Relaxed structures: C49-TiSi2 on InAlAs2(001)

The contact is strained to fit the semiconductor's face, in one or more orientations, and the learned potential PET-MAD chose the terminations. DFT then relaxed each cell, with the semiconductor's middle held.

A periodic cell with two interfaces (Al20As41In16Si51Ti30), relaxed in r2SCAN:
158
Lattice="8.3112 0 0 0 8.3112 0 1.3161 -0.3294 46.1986" pbc="T T T"
Al 0 0 0
Al 4.156 0 0
Al 0 4.156 0
Al 4.156 4.156 0
As 2.078 0 1.348
As 6.233 0 1.348
As 2.078 4.156 1.348
As 6.233 4.156 1.348
In 2.078 2.078 2.951
In 6.233 2.078 2.951
In 2.078 6.233 2.951
In 6.233 6.233 2.951
As 4.156 2.078 4.554
As 8.311 2.078 4.554
As 4.156 6.233 4.554
As 8.311 6.233 4.554
Al 4.156 0 5.901
Al 8.311 0 5.901
Al 4.156 4.156 5.901
Al 8.311 4.156 5.901
As 2.066 -0.024 7.206
As 6.238 4.162 7.238
As 6.245 -0.001 7.296
As 2.074 4.159 7.279
In 1.963 2.017 8.816
In 6.091 2.118 8.872
In 6.422 6.2 8.887
In 2.119 6.273 8.869
As 8.201 2.348 10.428
As 4.271 5.994 10.364
As 3.996 1.824 10.464
As 8.445 6.402 10.623
Al 3.517 3.972 11.649
Al 8.228 0.349 11.814
Al 4.316 7.976 11.783
Al 0.781 4.255 11.874
As 6.261 0.026 13.349
As 1.309 1.592 13.595
As 2.995 6.877 13.646
As 4.698 3.468 13.701
Si 8.002 5.059 14.057
Ti 2.21 4.275 14.386
Ti 7.092 2.581 14.486
Ti 5.497 5.893 14.534
Ti 3.749 0.957 14.556
Ti 0.559 7.541 14.571
Si 7.958 0.917 16.424
Si 2.959 2.604 16.432
Si 8.777 3.439 16.383
Si 3.823 5.109 16.444
Si 1.332 5.913 16.444
Si 4.643 7.587 16.441
Si 2.15 0.105 16.484
Si 5.479 1.755 16.46
Si 6.317 4.252 16.453
Si 7.128 6.745 16.455
Ti 6.306 0.102 18.441
Ti 1.308 1.778 18.42
Ti 4.627 3.426 18.419
Ti 7.984 5.074 18.413
Ti 2.988 6.741 18.44
Si 3.805 0.929 18.957
Si 7.134 2.594 18.958
Si 2.147 4.255 18.973
Si 5.481 5.914 18.953
Si 8.805 7.58 18.961
Si 7.971 0.935 20.519
Si 2.978 2.587 20.524
Si 6.307 4.256 20.522
Si 1.315 5.917 20.531
Si 4.645 7.575 20.517
Ti 2.15 0.093 21.091
Ti 5.476 1.764 21.088
Ti 8.799 3.422 21.093
Ti 3.812 5.082 21.09
Ti 7.136 6.751 21.09
Si 6.305 0.1 23.047
Si 1.317 1.758 23.044
Si 4.641 3.422 23.046
Si 7.967 5.086 23.046
Si 2.982 6.746 23.046
Si 3.813 0.927 23.054
Si 7.136 2.593 23.056
Si 2.151 4.25 23.058
Si 5.474 5.917 23.054
Si 8.797 7.578 23.056
Ti 7.967 0.93 25.009
Ti 2.98 2.587 25.01
Ti 6.306 4.256 25.012
Ti 1.319 5.915 25.015
Ti 4.643 7.577 25.013
Si 2.15 0.094 25.576
Si 5.474 1.759 25.579
Si 8.799 3.425 25.576
Si 3.811 5.081 25.584
Si 7.137 6.75 25.583
Si 6.304 0.099 27.145
Si 1.318 1.759 27.132
Si 4.644 3.419 27.145
Si 7.969 5.085 27.146
Si 2.98 6.744 27.146
Ti 3.806 0.924 27.674
Ti 7.142 2.595 27.674
Ti 2.148 4.244 27.68
Ti 5.475 5.914 27.672
Ti 8.8 7.585 27.68
Si 7.98 0.943 29.647
Si 5.474 1.759 29.637
Si 2.968 2.576 29.647
Si 1.319 5.914 29.638
Si 2.159 0.086 29.674
Si 8.79 3.432 29.674
Si 6.291 4.256 29.667
Si 3.814 5.093 29.668
Si 7.135 6.737 29.668
Si 4.659 7.575 29.667
Ti 6.359 0.172 31.564
Ti 4.592 3.345 31.565
Ti 7.989 5.091 31.601
Ti 2.961 6.737 31.601
Ti 1.32 1.758 31.657
As 2.087 4.259 32.409
As 8.863 7.569 32.407
As 3.962 0.885 32.48
As 6.989 2.631 32.479
As 5.475 5.912 32.788
Al 5.841 3.96 34.358
Al 5.105 7.864 34.357
Al 1.111 0.386 34.493
Al 1.525 3.127 34.492
As 7.276 -0.15 35.69
As 3.671 3.657 35.691
As 7.817 3.955 35.793
As 3.129 7.861 35.79
In 3.368 5.737 37.316
In 7.576 6.08 37.316
In 3.461 1.641 37.366
In 7.484 1.863 37.367
As 1.317 1.749 38.913
As 5.472 5.905 38.909
As 5.472 1.749 39.01
As 1.316 5.905 38.951
Al 1.316 3.826 40.297
Al 5.472 3.826 40.297
Al 1.316 7.982 40.297
Al 5.472 7.982 40.297
As 3.394 3.826 41.645
As 7.549 3.826 41.645
As 3.394 7.982 41.645
As 7.549 7.982 41.645
In 3.394 1.748 43.248
In 7.549 1.748 43.248
In 3.394 5.904 43.248
In 7.549 5.904 43.248
As 1.316 1.748 44.851
As 5.472 1.748 44.851
As 1.316 5.904 44.851
As 5.472 5.904 44.851
